Relaxed structures from a DFT study of an adlayer of cod on Ru(0001)

They can include metastable forms and reference structures, such as a clean host or a free molecule. Learned potentials proposed many of the starting structures, and made any amorphous part.

A slab (C32H48Ru100), relaxed in rev-vdW-DF2 with the first 50 atoms held:
180
Lattice="13.5531 0 0 -6.7765 11.7373 0 0 0 25" pbc="T T F"
Ru 0 1.565 6
Ru 2.711 1.565 6
Ru 5.421 1.565 6
Ru 8.132 1.565 6
Ru 10.842 1.565 6
Ru -1.355 3.912 6
Ru 1.355 3.912 6
Ru 4.066 3.912 6
Ru 6.777 3.912 6
Ru 9.487 3.912 6
Ru -2.711 6.26 6
Ru 0 6.26 6
Ru 2.711 6.26 6
Ru 5.421 6.26 6
Ru 8.132 6.26 6
Ru -4.066 8.607 6
Ru -1.355 8.607 6
Ru 1.355 8.607 6
Ru 4.066 8.607 6
Ru 6.776 8.607 6
Ru -5.421 10.955 6
Ru -2.711 10.955 6
Ru 0 10.955 6
Ru 2.711 10.955 6
Ru 5.421 10.955 6
Ru 1.355 0.782 8.138
Ru 4.066 0.782 8.138
Ru 6.777 0.782 8.138
Ru 9.487 0.782 8.138
Ru 12.198 0.782 8.138
Ru 0 3.13 8.138
Ru 2.711 3.13 8.138
Ru 5.421 3.13 8.138
Ru 8.132 3.13 8.138
Ru 10.843 3.13 8.138
Ru -1.355 5.477 8.138
Ru 1.355 5.477 8.138
Ru 4.066 5.477 8.138
Ru 6.777 5.477 8.138
Ru 9.487 5.477 8.138
Ru -2.711 7.825 8.138
Ru 0 7.825 8.138
Ru 2.711 7.825 8.138
Ru 5.421 7.825 8.138
Ru 8.132 7.825 8.138
Ru -4.066 10.172 8.138
Ru -1.355 10.172 8.138
Ru 1.355 10.172 8.138
Ru 4.066 10.172 8.138
Ru 6.777 10.172 8.138
Ru 2.688 1.55 10.303
Ru 0.027 1.551 10.261
Ru 5.42 1.579 10.267
Ru 8.135 1.562 10.279
Ru 10.856 1.561 10.265
Ru -1.349 3.917 10.279
Ru 1.364 3.896 10.264
Ru 4.069 3.922 10.283
Ru 6.776 3.923 10.263
Ru 9.493 3.928 10.261
Ru -2.723 6.245 10.263
Ru 8.148 6.245 10.273
Ru -0.007 6.263 10.264
Ru 2.715 6.273 10.271
Ru 5.415 6.254 10.263
Ru -4.07 8.584 10.259
Ru -1.344 8.622 10.26
Ru 1.361 8.631 10.262
Ru 4.053 8.599 10.261
Ru 6.774 8.605 10.266
Ru 0.012 10.946 10.267
Ru -5.41 10.973 10.25
Ru -2.707 10.957 10.262
Ru 2.685 10.952 10.26
Ru 5.433 10.96 10.265
Ru 12.217 0.746 12.346
Ru 9.53 0.754 12.324
Ru 0.034 3.133 12.331
Ru 5.459 3.114 12.309
Ru 10.895 3.136 12.332
Ru 2.739 3.163 12.344
Ru -1.287 5.464 12.311
Ru 1.328 5.473 12.293
Ru 6.735 5.467 12.321
Ru -2.699 7.828 12.333
Ru 5.422 7.85 12.308
Ru 8.098 7.801 12.346
Ru -0.026 7.852 12.345
Ru -4.036 10.147 12.335
Ru 4.115 10.144 12.302
Ru 6.729 10.117 12.303
Ru -1.388 10.151 12.301
Ru 4.077 0.798 12.359
Ru 6.749 0.811 12.356
Ru 8.094 3.171 12.354
Ru 2.754 7.874 12.352
Ru 4.052 5.464 12.507
Ru 9.518 5.463 12.835
Ru 1.403 0.78 12.91
Ru 1.368 10.206 12.857
H 4.109 0.415 14.221
H 12.181 0.875 14.222
H 7.01 0.956 14.237
H 9.298 0.965 14.167
H 10.738 2.946 14.162
H 8.428 2.998 14.239
H 0.111 7.729 14.202
H -2.93 7.908 14.24
H 8.333 7.924 14.194
H -3.773 10.17 14.165
C 10.324 4.04 14.316
C 8.755 6.846 14.341
H 2.444 7.839 14.258
C 0.52 8.817 14.35
C 2.107 11.627 14.349
C -0.245 0.625 14.376
C 2.979 0.57 14.43
H -0.056 2.76 14.416
H 3.081 3.609 14.388
C 8.88 4.043 14.415
C 3.071 4.726 14.389
H 1.345 6.104 14.378
C -3.351 6.849 14.405
C -4.528 11.053 14.354
C 0.658 11.629 14.403
C 1.965 8.858 14.459
C 0.531 1.82 14.614
C 4.373 5.285 14.663
H 5.175 4.543 14.803
H 6.05 10.325 14.796
H 1.019 4.453 14.865
H -1.282 4.598 14.941
H 6.842 6.219 14.919
C 1.762 5.252 14.974
H -1.432 9.402 14.955
H 4.022 11.076 15.051
H 5.28 7.182 15.21
C -2.31 4.702 15.334
C 7.852 6.165 15.348
C -0.404 9.497 15.35
C 6.638 11.135 15.272
C 2.985 10.995 15.407
H 3.574 7.072 15.499
H -5.493 9.536 15.54
C -5.477 10.635 15.473
H 3.55 2.303 15.563
C 8.186 4.693 15.604
C -2.6 6.193 15.56
C 4.495 6.491 15.563
C 2.66 9.519 15.649
C -0.092 10.986 15.566
C 2.853 1.457 15.653
H -1.647 6.724 15.714
H -1.035 11.532 15.728
H 7.257 4.141 15.825
C 1.41 1.946 15.858
H 3.599 8.989 15.868
H 1.425 2.989 16.195
H -2.34 4.144 16.293
H 7.826 6.742 16.295
H -0.386 8.95 16.315
H 6.156 11.335 16.253
H -5.07 10.994 16.435
H 2.927 11.576 16.351
H 3.197 0.89 16.542
H 8.831 4.581 16.494
C 1.713 5.746 16.46
H -3.188 6.341 16.485
H 1.986 6.809 16.515
H 2.021 9.396 16.542
H 0.504 11.127 16.486
H 0.927 1.382 16.675
H 0.653 5.694 16.764
C 4.784 6.114 17.029
H 5.808 5.711 17.094
C 2.545 4.951 17.427
H 4.801 7.04 17.64
C 3.854 5.115 17.664
H 2.026 4.168 17.99
H 4.31 4.463 18.417

A slab (C32H48Ru100), relaxed in rev-vdW-DF2 with the first 50 atoms held:
180
Lattice="13.5531 0 0 -6.7765 11.7373 0 0 0 25" pbc="T T F"
Ru 0 1.565 6
Ru 2.711 1.565 6
Ru 5.421 1.565 6
Ru 8.132 1.565 6
Ru 10.842 1.565 6
Ru -1.355 3.912 6
Ru 1.355 3.912 6
Ru 4.066 3.912 6
Ru 6.777 3.912 6
Ru 9.487 3.912 6
Ru -2.711 6.26 6
Ru 0 6.26 6
Ru 2.711 6.26 6
Ru 5.421 6.26 6
Ru 8.132 6.26 6
Ru -4.066 8.607 6
Ru -1.355 8.607 6
Ru 1.355 8.607 6
Ru 4.066 8.607 6
Ru 6.776 8.607 6
Ru -5.421 10.955 6
Ru -2.711 10.955 6
Ru 0 10.955 6
Ru 2.711 10.955 6
Ru 5.421 10.955 6
Ru 1.355 0.782 8.138
Ru 4.066 0.782 8.138
Ru 6.777 0.782 8.138
Ru 9.487 0.782 8.138
Ru 12.198 0.782 8.138
Ru 0 3.13 8.138
Ru 2.711 3.13 8.138
Ru 5.421 3.13 8.138
Ru 8.132 3.13 8.138
Ru 10.843 3.13 8.138
Ru -1.355 5.477 8.138
Ru 1.355 5.477 8.138
Ru 4.066 5.477 8.138
Ru 6.777 5.477 8.138
Ru 9.487 5.477 8.138
Ru -2.711 7.825 8.138
Ru 0 7.825 8.138
Ru 2.711 7.825 8.138
Ru 5.421 7.825 8.138
Ru 8.132 7.825 8.138
Ru -4.066 10.172 8.138
Ru -1.355 10.172 8.138
Ru 1.355 10.172 8.138
Ru 4.066 10.172 8.138
Ru 6.777 10.172 8.138
Ru 0.004 1.555 10.248
Ru 4.068 3.911 10.246
Ru 2.696 1.563 10.303
Ru 5.422 1.563 10.294
Ru 8.134 1.565 10.28
Ru 10.836 1.562 10.276
Ru -1.355 3.92 10.268
Ru 1.362 3.912 10.253
Ru 6.774 3.926 10.266
Ru 9.49 3.933 10.261
Ru -2.732 6.25 10.258
Ru 8.153 6.245 10.277
Ru -0.007 6.275 10.275
Ru 2.729 6.263 10.274
Ru 5.417 6.262 10.276
Ru -4.064 8.606 10.267
Ru -1.342 8.614 10.263
Ru 1.363 8.616 10.271
Ru 4.058 8.617 10.269
Ru 6.77 8.632 10.29
Ru -5.429 10.955 10.278
Ru -2.71 10.958 10.273
Ru 0.007 10.951 10.288
Ru 2.712 10.958 10.263
Ru 5.433 10.967 10.25
Ru 4.074 0.793 12.337
Ru 9.485 0.761 12.309
Ru 12.196 0.812 12.321
Ru 0.017 3.144 12.295
Ru 5.429 3.136 12.314
Ru 10.895 3.142 12.348
Ru 2.727 3.183 12.332
Ru -1.289 5.471 12.319
Ru 1.305 5.494 12.3
Ru 6.734 5.47 12.324
Ru -2.678 7.805 12.345
Ru 0.018 7.819 12.311
Ru 2.717 7.836 12.325
Ru 5.399 7.811 12.311
Ru 8.116 7.797 12.323
Ru -4.056 10.151 12.312
Ru -1.384 10.154 12.317
Ru 4.081 10.166 12.338
Ru 6.783 0.795 12.359
Ru 8.094 3.165 12.361
Ru 1.408 0.796 12.493
Ru 4.072 5.49 12.515
Ru 6.781 10.149 12.502
Ru 1.317 10.196 12.5
Ru 9.475 5.473 12.861
H 10.698 2.915 14.167
H 8.377 3.044 14.25
H -2.929 7.884 14.248
H 8.352 7.902 14.195
H 6.954 0.358 14.349
H 11.877 1.113 14.265
C 10.319 4.02 14.325
H -3.876 9.921 14.334
C 1.108 11.439 14.319
C 2.36 0.319 14.397
H 3.395 0.758 14.423
H 2.69 3.957 14.44
C 8.876 4.068 14.443
C 3.726 4.369 14.4
C -3.355 6.829 14.426
C 8.744 6.838 14.381
H 4.704 10.281 14.371
C 5.736 10.742 14.351
H -1.408 10.217 14.52
C 1.347 1.321 14.61
C 3.701 5.807 14.61
C 6.743 9.757 14.649
C 0.765 10.046 14.575
H 1.761 2.326 14.736
H 1.547 6.049 14.733
H 6.322 8.748 14.785
H 9.215 1.324 14.944
C 12.439 0.398 14.95
H 5.725 3.756 15.005
H -1.272 4.535 14.957
H 6.812 6.204 14.994
H 2.463 7.537 15.035
C -4.371 10.675 15.024
H 4.534 2.458 15.053
H 4.62 6.208 15.067
H -0.793 8.628 15.053
H 1.558 9.49 15.102
C -0.602 9.713 15.121
C 8.948 0.293 15.235
C 2.469 6.444 15.214
H 3.084 11.423 15.162
C 4.673 3.534 15.253
C -2.301 4.668 15.337
C 7.839 6.172 15.404
C 0.106 1.167 15.468
C -2.566 6.169 15.554
C -5.634 10.012 15.579
H -0.264 2.191 15.661
C 8.233 4.718 15.666
H -1.597 6.685 15.651
H 11.718 0.347 15.792
H -3.63 10.72 15.849
H 7.35 4.141 15.977
H 8.248 9.037 15.978
H -2.353 4.12 16.301
H 7.821 6.753 16.349
H 0.396 0.777 16.461
H 8.943 4.654 16.509
H -3.104 6.339 16.504
H -5.982 10.57 16.465
C -0.775 10.166 16.601
C 8.473 0.269 16.723
C 2.391 6.178 16.744
C 4.427 3.824 16.763
C -0.798 11.659 16.801
H 4.987 0.387 16.859
C 7.053 0.723 16.881
H 6.889 1.801 16.991
H 4.808 4.834 16.989
H -1.712 9.729 16.988
C 2.97 3.728 17.115
C 2.09 4.742 17.086
H 1.803 10.973 17.09
H 3.348 6.496 17.196
H 1.608 6.827 17.172
H 0.046 9.709 17.182
H 9.152 0.899 17.322
H 2.592 2.724 17.343
H 1.039 4.511 17.295
H 5.013 3.111 17.367

A slab (C32H48Ru100), relaxed in rev-vdW-DF2 with the first 50 atoms held:
180
Lattice="13.5531 0 0 -6.7765 11.7373 0 0 0 25" pbc="T T F"
Ru 0 1.565 6
Ru 2.711 1.565 6
Ru 5.421 1.565 6
Ru 8.132 1.565 6
Ru 10.842 1.565 6
Ru -1.355 3.912 6
Ru 1.355 3.912 6
Ru 4.066 3.912 6
Ru 6.777 3.912 6
Ru 9.487 3.912 6
Ru -2.711 6.26 6
Ru 0 6.26 6
Ru 2.711 6.26 6
Ru 5.421 6.26 6
Ru 8.132 6.26 6
Ru -4.066 8.607 6
Ru -1.355 8.607 6
Ru 1.355 8.607 6
Ru 4.066 8.607 6
Ru 6.776 8.607 6
Ru -5.421 10.955 6
Ru -2.711 10.955 6
Ru 0 10.955 6
Ru 2.711 10.955 6
Ru 5.421 10.955 6
Ru 1.355 0.782 8.138
Ru 4.066 0.782 8.138
Ru 6.777 0.782 8.138
Ru 9.487 0.782 8.138
Ru 12.198 0.782 8.138
Ru 0 3.13 8.138
Ru 2.711 3.13 8.138
Ru 5.421 3.13 8.138
Ru 8.132 3.13 8.138
Ru 10.843 3.13 8.138
Ru -1.355 5.477 8.138
Ru 1.355 5.477 8.138
Ru 4.066 5.477 8.138
Ru 6.777 5.477 8.138
Ru 9.487 5.477 8.138
Ru -2.711 7.825 8.138
Ru 0 7.825 8.138
Ru 2.711 7.825 8.138
Ru 5.421 7.825 8.138
Ru 8.132 7.825 8.138
Ru -4.066 10.172 8.138
Ru -1.355 10.172 8.138
Ru 1.355 10.172 8.138
Ru 4.066 10.172 8.138
Ru 6.777 10.172 8.138
Ru 9.496 3.928 10.244
Ru 2.69 1.546 10.298
Ru 8.132 1.546 10.27
Ru 0.029 1.553 10.268
Ru 5.42 1.581 10.274
Ru 10.847 1.563 10.263
Ru -1.359 3.913 10.288
Ru 1.355 3.901 10.265
Ru 4.075 3.924 10.29
Ru 6.772 3.916 10.258
Ru -2.713 6.238 10.257
Ru 8.156 6.247 10.293
Ru -0.008 6.253 10.271
Ru 2.717 6.271 10.268
Ru 5.412 6.255 10.273
Ru -4.077 8.587 10.258
Ru -1.352 8.622 10.252
Ru 1.365 8.631 10.267
Ru 4.056 8.599 10.263
Ru 6.78 8.602 10.271
Ru 0.013 10.946 10.27
Ru -5.412 10.976 10.254
Ru -2.707 10.963 10.262
Ru 2.693 10.952 10.253
Ru 5.428 10.959 10.259
Ru 9.521 0.763 12.328
Ru 12.21 0.756 12.346
Ru 0.023 3.127 12.345
Ru 5.456 3.105 12.314
Ru 8.15 3.136 12.315
Ru 10.861 3.11 12.309
Ru 2.734 3.157 12.338
Ru 1.341 5.471 12.303
Ru 6.773 5.507 12.329
Ru -2.731 7.819 12.307
Ru -0.014 7.863 12.317
Ru 5.443 7.853 12.316
Ru 8.085 7.85 12.322
Ru -4.05 10.143 12.342
Ru 4.114 10.144 12.301
Ru 6.729 10.123 12.307
Ru -1.391 10.153 12.301
Ru 4.079 0.799 12.365
Ru 6.748 0.786 12.354
Ru -1.35 5.431 12.393
Ru 2.764 7.865 12.356
Ru 4.056 5.443 12.492
Ru 9.433 5.531 12.727
Ru 1.393 0.779 12.9
Ru 1.352 10.184 12.852
H -2.338 7.658 14.046
H 4.093 0.394 14.231
H 6.999 0.923 14.245
H 12.167 0.928 14.204
H 9.278 0.964 14.172
H 8.288 3.173 14.171
C -2.938 6.644 14.248
H 0.169 7.722 14.175
H -3.815 10.165 14.177
H 2.956 3.564 14.312
C 9.029 4.081 14.271
C 3.055 4.687 14.329
H 1.361 6.114 14.326
H 2.493 7.807 14.252
C 2.109 11.619 14.345
C 2.966 0.567 14.433
C -0.258 0.665 14.361
H -0.05 2.807 14.388
H 10.738 2.781 14.428
H 7.156 5.098 14.429
C 0.566 8.801 14.351
C 2.014 8.834 14.437
C -4.556 11.061 14.358
C 0.661 11.602 14.41
C 8.252 5.279 14.539
C -1.845 5.663 14.52
C 0.531 1.856 14.586
C 4.427 5.064 14.591
H 5.108 4.196 14.689
H 5.994 10.388 14.822
H -0.939 6.154 14.926
H 1.03 4.523 14.985
C 1.807 5.297 14.959
H -4.28 8.092 15.036
H -1.388 9.35 14.983
H 4.037 11.11 15.039
C 10.232 3.572 15.052
H 5.763 6.652 15.137
C 6.607 11.19 15.277
H 4.092 7.011 15.441
C -3.845 7.143 15.386
C -0.357 9.457 15.367
C 3.003 10.989 15.391
H 3.545 2.311 15.544
C -2.234 4.559 15.495
C 4.826 6.2 15.504
H 7.98 9.552 15.501
C -5.521 10.651 15.467
C 2.841 1.472 15.643
C 2.728 9.498 15.614
C -0.065 10.949 15.583
H -1.34 3.962 15.75
C 8.566 6.188 15.712
C 1.402 1.974 15.838
H 3.689 8.986 15.789
H -1.013 11.482 15.76
H 9.882 2.998 15.937
H 7.669 6.768 15.982
H 1.424 3.014 16.187
H 2.404 6.896 16.34
H -3.234 7.378 16.282
H -0.321 8.904 16.328
H 6.144 11.419 16.26
H 2.927 11.551 16.346
H -2.546 5.035 16.447
C 1.919 5.914 16.384
H -5.104 10.973 16.438
H 3.177 0.915 16.541
H 2.122 9.342 16.525
H 0.543 11.098 16.494
H 0.908 1.407 16.647
H 8.802 5.56 16.591
H 0.885 6.102 16.723
H 5.946 5.09 16.968
C 5.046 5.731 16.955
C 2.614 5.032 17.382
C 3.933 4.964 17.616
H 5.312 6.605 17.583
H 1.968 4.377 17.977
H 4.259 4.269 18.398

A slab (C32H48Ru100), relaxed in rev-vdW-DF2 with the first 50 atoms held:
180
Lattice="13.5531 0 0 -6.7765 11.7373 0 0 0 25" pbc="T T F"
Ru 0 1.565 6
Ru 2.711 1.565 6
Ru 5.421 1.565 6
Ru 8.132 1.565 6
Ru 10.842 1.565 6
Ru -1.355 3.912 6
Ru 1.355 3.912 6
Ru 4.066 3.912 6
Ru 6.777 3.912 6
Ru 9.487 3.912 6
Ru -2.711 6.26 6
Ru 0 6.26 6
Ru 2.711 6.26 6
Ru 5.421 6.26 6
Ru 8.132 6.26 6
Ru -4.066 8.607 6
Ru -1.355 8.607 6
Ru 1.355 8.607 6
Ru 4.066 8.607 6
Ru 6.776 8.607 6
Ru -5.421 10.955 6
Ru -2.711 10.955 6
Ru 0 10.955 6
Ru 2.711 10.955 6
Ru 5.421 10.955 6
Ru 1.355 0.782 8.138
Ru 4.066 0.782 8.138
Ru 6.777 0.782 8.138
Ru 9.487 0.782 8.138
Ru 12.198 0.782 8.138
Ru 0 3.13 8.138
Ru 2.711 3.13 8.138
Ru 5.421 3.13 8.138
Ru 8.132 3.13 8.138
Ru 10.843 3.13 8.138
Ru -1.355 5.477 8.138
Ru 1.355 5.477 8.138
Ru 4.066 5.477 8.138
Ru 6.777 5.477 8.138
Ru 9.487 5.477 8.138
Ru -2.711 7.825 8.138
Ru 0 7.825 8.138
Ru 2.711 7.825 8.138
Ru 5.421 7.825 8.138
Ru 8.132 7.825 8.138
Ru -4.066 10.172 8.138
Ru -1.355 10.172 8.138
Ru 1.355 10.172 8.138
Ru 4.066 10.172 8.138
Ru 6.777 10.172 8.138
Ru -1.368 3.917 10.249
Ru 9.492 3.922 10.244
Ru 5.422 6.263 10.241
Ru 0.006 1.563 10.271
Ru 2.699 1.572 10.266
Ru 5.412 1.557 10.273
Ru 8.123 1.564 10.27
Ru 10.848 1.558 10.269
Ru 1.352 3.905 10.271
Ru 4.053 3.928 10.274
Ru 6.774 3.921 10.257
Ru -0.018 6.242 10.292
Ru -2.705 6.251 10.286
Ru 2.711 6.257 10.276
Ru 8.144 6.251 10.301
Ru -4.069 8.601 10.272
Ru -1.36 8.613 10.267
Ru 1.359 8.632 10.274
Ru 4.052 8.603 10.264
Ru 6.779 8.603 10.283
Ru 0.016 10.939 10.262
Ru 2.691 10.949 10.261
Ru -5.422 10.965 10.281
Ru -2.718 10.964 10.265
Ru 5.416 10.961 10.274
Ru 4.074 0.81 12.309
Ru 6.748 0.84 12.318
Ru 9.45 0.819 12.349
Ru 12.202 0.795 12.303
Ru 0.004 3.13 12.35
Ru 2.692 3.119 12.327
Ru 5.433 3.08 12.305
Ru 8.113 3.137 12.295
Ru 10.825 3.109 12.312
Ru 1.387 5.469 12.315
Ru 6.73 5.474 12.336
Ru -2.694 7.835 12.315
Ru 0.033 7.827 12.322
Ru 2.736 7.791 12.323
Ru 5.412 7.822 12.307
Ru 8.119 7.815 12.331
Ru -4.038 10.179 12.345
Ru 6.734 10.165 12.349
Ru 4.053 10.129 12.365
Ru -1.347 10.207 12.354
Ru 1.354 0.711 12.505
Ru -1.33 5.486 12.5
Ru 4.058 5.48 12.507
Ru 9.46 5.51 12.501
Ru 1.368 10.161 12.858
H 9.748 0.771 14.165
H 10.821 2.627 14.23
H -0.171 7.983 14.196
H -4.3 10.295 14.21
H 6.981 10.284 14.213
H -0.319 3.61 14.342
C -1.252 4.259 14.327
H -1.308 9.952 14.255
H 4.024 10.464 14.255
C -6.168 11.383 14.259
C -4.715 11.389 14.271
C 2.2 11.629 14.321
H 6.15 5.164 14.4
C 5.257 5.841 14.356
C 9.407 6.498 14.447
H -2.601 8.06 14.359
C 0.549 8.858 14.383
C -0.176 10.117 14.423
C 2.886 10.36 14.443
H 8.501 7.15 14.487
C 4.043 5.078 14.607
C 9.093 5.105 14.628
C -0.932 5.629 14.638
H 4.933 3.105 14.733
H 8.021 4.921 14.748
H 0.151 5.792 14.761
H 12.385 0.67 14.925
C 11.154 3.466 14.926
H 3.809 0.688 15
H 7.552 1.335 14.953
H 2.062 7.504 15.005
H 6.487 7.524 14.988
H 4.759 7.875 14.957
H 3.192 3.151 15.071
H 3.237 5.67 15.071
C -2.975 7.246 15.055
C 4.136 3.705 15.227
C 5.496 7.09 15.2
C -0.19 0.352 15.337
C 7.948 0.375 15.332
C 2.829 0.341 15.38
C 1.577 8.413 15.409
C 9.877 4.112 15.469
C 0.001 11.137 15.546
H 0.321 1.28 15.639
C -1.746 6.501 15.584
H -0.928 11.72 15.634
H 2.294 1.251 15.693
H 11.587 2.849 15.743
H 9.192 3.268 15.668
C 2.641 9.479 15.668
H -3.385 7.854 15.889
H -1.073 7.282 15.977
H 3.579 9 15.984
H -3.005 10.351 16.231
H 5.616 10.381 16.188
H 8.448 0.6 16.297
H 1.082 8.113 16.356
H 10.078 4.557 16.46
H -2.032 5.911 16.472
H 2.342 10.13 16.508
H 0.116 10.59 16.5
C 6.3 11.182 16.537
C -3.69 11.155 16.572
C 4.439 3.786 16.75
C 5.394 6.746 16.716
H 4.337 6.552 16.961
C 5.829 4.277 17.059
C 6.239 5.556 17.068
H 4.3 2.783 17.189
H 3.68 4.442 17.213
H 12.475 0.012 17.274
H 6.577 3.501 17.26
H 7.298 5.757 17.27
H 5.711 7.628 17.298
C -4.81 10.47 17.31
C 7.398 10.485 17.299
H -3.097 11.71 17.325
H 6.956 9.814 18.049
H -4.395 9.791 18.067

A slab (C40H60Ru100), relaxed in rev-vdW-DF2 with the first 50 atoms held:
200
Lattice="13.5531 0 0 -6.7765 11.7373 0 0 0 25" pbc="T T F"
Ru 0 1.565 6
Ru 2.711 1.565 6
Ru 5.421 1.565 6
Ru 8.132 1.565 6
Ru 10.842 1.565 6
Ru -1.355 3.912 6
Ru 1.355 3.912 6
Ru 4.066 3.912 6
Ru 6.777 3.912 6
Ru 9.487 3.912 6
Ru -2.711 6.26 6
Ru 0 6.26 6
Ru 2.711 6.26 6
Ru 5.421 6.26 6
Ru 8.132 6.26 6
Ru -4.066 8.607 6
Ru -1.355 8.607 6
Ru 1.355 8.607 6
Ru 4.066 8.607 6
Ru 6.776 8.607 6
Ru -5.421 10.955 6
Ru -2.711 10.955 6
Ru 0 10.955 6
Ru 2.711 10.955 6
Ru 5.421 10.955 6
Ru 1.355 0.782 8.138
Ru 4.066 0.782 8.138
Ru 6.777 0.782 8.138
Ru 9.487 0.782 8.138
Ru 12.198 0.782 8.138
Ru 0 3.13 8.138
Ru 2.711 3.13 8.138
Ru 5.421 3.13 8.138
Ru 8.132 3.13 8.138
Ru 10.843 3.13 8.138
Ru -1.355 5.477 8.138
Ru 1.355 5.477 8.138
Ru 4.066 5.477 8.138
Ru 6.777 5.477 8.138
Ru 9.487 5.477 8.138
Ru -2.711 7.825 8.138
Ru 0 7.825 8.138
Ru 2.711 7.825 8.138
Ru 5.421 7.825 8.138
Ru 8.132 7.825 8.138
Ru -4.066 10.172 8.138
Ru -1.355 10.172 8.138
Ru 1.355 10.172 8.138
Ru 4.066 10.172 8.138
Ru 6.777 10.172 8.138
Ru 0 1.554 10.278
Ru 2.709 1.561 10.271
Ru 5.416 1.562 10.276
Ru 8.13 1.56 10.266
Ru 10.83 1.555 10.274
Ru -1.361 3.91 10.276
Ru 1.353 3.908 10.266
Ru 4.053 3.902 10.274
Ru 6.776 3.902 10.278
Ru 9.486 3.908 10.271
Ru -2.724 6.25 10.274
Ru 0 6.249 10.278
Ru 2.709 6.256 10.271
Ru 5.416 6.257 10.276
Ru 8.13 6.255 10.266
Ru -4.067 8.603 10.271
Ru -1.361 8.604 10.276
Ru 1.353 8.602 10.266
Ru 4.053 8.597 10.274
Ru 6.776 8.597 10.278
Ru -5.423 10.95 10.266
Ru -2.724 10.945 10.274
Ru 0 10.944 10.278
Ru 2.709 10.951 10.271
Ru 5.416 10.952 10.276
Ru 4.113 0.751 12.323
Ru 6.765 0.778 12.317
Ru 12.198 0.778 12.319
Ru -0.011 3.125 12.317
Ru 5.421 3.126 12.319
Ru 10.889 3.098 12.323
Ru 4.113 5.446 12.323
Ru -1.355 5.473 12.319
Ru 6.765 5.473 12.317
Ru -2.664 7.793 12.323
Ru -0.011 7.82 12.317
Ru 5.421 7.821 12.319
Ru 4.113 10.141 12.323
Ru -1.355 10.168 12.319
Ru 6.765 10.168 12.317
Ru 1.344 0.784 12.352
Ru 8.12 3.132 12.352
Ru 1.344 5.479 12.352
Ru 8.12 7.827 12.352
Ru 1.344 10.174 12.352
Ru 9.492 0.723 12.486
Ru 2.715 3.071 12.485
Ru 9.492 5.418 12.486
Ru 2.715 7.766 12.486
Ru -4.061 10.113 12.485
C 1.729 2.244 14.333
C 8.507 4.591 14.334
C 1.729 6.939 14.334
C -5.047 9.286 14.333
C 1.73 11.634 14.333
H 1.758 1.109 14.379
H 8.535 3.457 14.379
H 1.759 5.804 14.379
H 8.535 8.152 14.379
H 1.758 10.499 14.379
C 9.821 0.472 14.581
H 4.354 1.072 14.599
C 3.044 2.819 14.581
H 11.131 3.419 14.6
C 9.821 5.167 14.581
H 4.355 5.769 14.601
C 3.044 7.515 14.581
H -2.421 8.115 14.6
C -3.732 9.862 14.581
H 4.355 10.461 14.6
H 6.372 0.072 14.768
H -0.405 2.418 14.768
H 6.372 4.767 14.768
H -0.405 7.112 14.768
H 6.371 9.461 14.768
H 9.764 1.466 15.042
H 2.987 3.814 15.042
H 9.764 6.161 15.043
H 2.986 8.51 15.042
H -3.79 10.856 15.042
C 7.344 0.399 15.185
H 7.332 1.502 15.204
C 4.121 1.974 15.219
C 0.567 2.746 15.185
H 0.554 3.849 15.204
C 10.898 4.321 15.22
C 7.344 5.094 15.185
H 7.332 6.197 15.204
C 4.121 6.671 15.221
C 0.567 7.44 15.185
H 0.553 8.543 15.204
C -2.655 9.017 15.22
C 7.344 9.788 15.185
H -6.222 10.891 15.204
C 4.121 11.363 15.22
H 11.845 0.195 15.278
H 5.068 2.543 15.277
H -1.708 4.89 15.277
H 5.067 7.24 15.278
H -1.708 9.586 15.277
H 2.96 0.647 16.476
H 9.737 2.994 16.477
H 2.961 5.344 16.479
H -3.815 7.69 16.478
H 2.96 10.037 16.476
H 0.851 1.104 16.575
C 3.682 1.466 16.623
C 0.681 2.194 16.639
H 7.628 3.451 16.575
C 10.459 3.814 16.624
C 7.458 4.541 16.639
H 0.853 5.799 16.576
C 3.682 6.164 16.625
C 0.681 6.889 16.639
H 7.629 8.147 16.576
C -3.093 8.511 16.624
C 7.459 9.237 16.639
H 0.851 10.494 16.575
C 3.682 10.856 16.624
C 0.682 11.584 16.639
H 4.554 1.028 17.136
H -0.294 2.328 17.136
H 11.331 3.376 17.137
H 6.483 4.675 17.135
H 4.555 5.727 17.139
H -0.294 7.022 17.135
H -2.221 8.074 17.137
H 6.483 9.37 17.136
H 4.554 10.417 17.137
H -0.294 11.718 17.135
C 9.835 0.19 17.468
C 8.53 0.508 17.462
C 3.058 2.538 17.468
C 1.754 2.855 17.461
C 9.835 4.886 17.468
C 8.53 5.203 17.462
C 3.058 7.236 17.469
C 1.753 7.552 17.462
C -3.718 9.582 17.468
C -5.023 9.899 17.462
H 10.511 0.789 18.089
H 8.205 1.35 18.084
H 3.734 3.137 18.088
H 1.428 3.698 18.083
H -3.043 5.485 18.09
H 8.204 6.045 18.084
H 3.732 7.836 18.09
H 1.426 8.394 18.083
H -3.042 10.182 18.089
H -5.348 10.741 18.083
